Relaxed structures: FrPtO2

In FrPtO2, a fraction x of the Pt atoms was replaced by Pd. Every composition used one cell of 8 atoms with 2 of these sites, and the atoms and the lattice relaxed.

FrPtO2 (Cmcm), relaxed in PBEsol:
{"group": "Cmcm", "cell": {"a": 5.518, "b": 12.11, "c": 6.082}, "sites": [["Fr", "4c", 0, 0.1835, 0.75], ["O", "8f", 0, 0.3979, 0.0041], ["Pt", "4c", 0, 0.4978, 0.75]]}

FrPtO2 (Cmcm), relaxed in HSE06:
{"group": "Cmcm", "cell": {"a": 5.663, "b": 12.324, "c": 6.058}, "sites": [["Fr", "4c", 0, 0.184, 0.75], ["O", "8f", 0, 0.4, 0.0029], ["Pt", "4c", 0, 0.4984, 0.75]]}

FrPtO2 (Cmcm), relaxed in HISS:
{"group": "Cmcm", "cell": {"a": 5.554, "b": 12.345, "c": 6.026}, "sites": [["Fr", "4c", 0, 0.1859, 0.75], ["O", "8f", 0, 0.4008, 0.003], ["Pt", "4c", 0, 0.4983, 0.75]]}

Fr2PdPtO4 (Amm2), relaxed in PBEsol (doubtful: two programs disagree under PBEsol):
{"group": "Amm2", "cell": {"a": 5.997, "b": 5.459, "c": 12.206}, "sites": [["Fr", "2a", 0, 0, 0.8148], ["Fr", "2b", 0.5, 0, 0.1836], ["O", "4c", 0.2456, 0, 0.3974], ["O", "4c", 0.254, 0, 0.6031], ["Pd", "2b", 0.5, 0, 0.4981], ["Pt", "2a", 0, 0, 0.5025]]}

Fr2PdPtO4 (Amm2), relaxed in HSE06:
{"group": "Amm2", "cell": {"a": 5.976, "b": 5.591, "c": 12.442}, "sites": [["Fr", "2a", 0, 0, 0.815], ["Fr", "2b", 0.5, 0, 0.1844], ["O", "4c", 0.2457, 0, 0.3995], ["O", "4c", 0.2518, 0, 0.6007], ["Pd", "2b", 0.5, 0, 0.4985], ["Pt", "2a", 0, 0, 0.5018]]}

Fr2PdPtO4 (Amm2), relaxed in HISS:
{"group": "Amm2", "cell": {"a": 6.02, "b": 5.39, "c": 12.464}, "sites": [["Fr", "2a", 0, 0, 0.8112], ["Fr", "2b", 0.5, 0, 0.1875], ["O", "4c", 0.2416, 0, 0.4015], ["O", "4c", 0.2461, 0, 0.5989], ["Pd", "2b", 0.5, 0, 0.4987], ["Pt", "2a", 0, 0, 0.5018]]}

FrPdO2 (Cmcm), relaxed in PBEsol:
{"group": "Cmcm", "cell": {"a": 5.398, "b": 12.299, "c": 5.919}, "sites": [["Fr", "4c", 0, 0.185, 0.75], ["O", "8f", 0, 0.3966, 0.0042], ["Pd", "4c", 0, 0.4978, 0.75]]}

FrPdO2 (Cmcm), relaxed in HSE06:
{"group": "Cmcm", "cell": {"a": 5.533, "b": 12.524, "c": 5.901}, "sites": [["Fr", "4c", 0, 0.1851, 0.75], ["O", "8f", 0, 0.3989, 0.003], ["Pd", "4c", 0, 0.4985, 0.75]]}
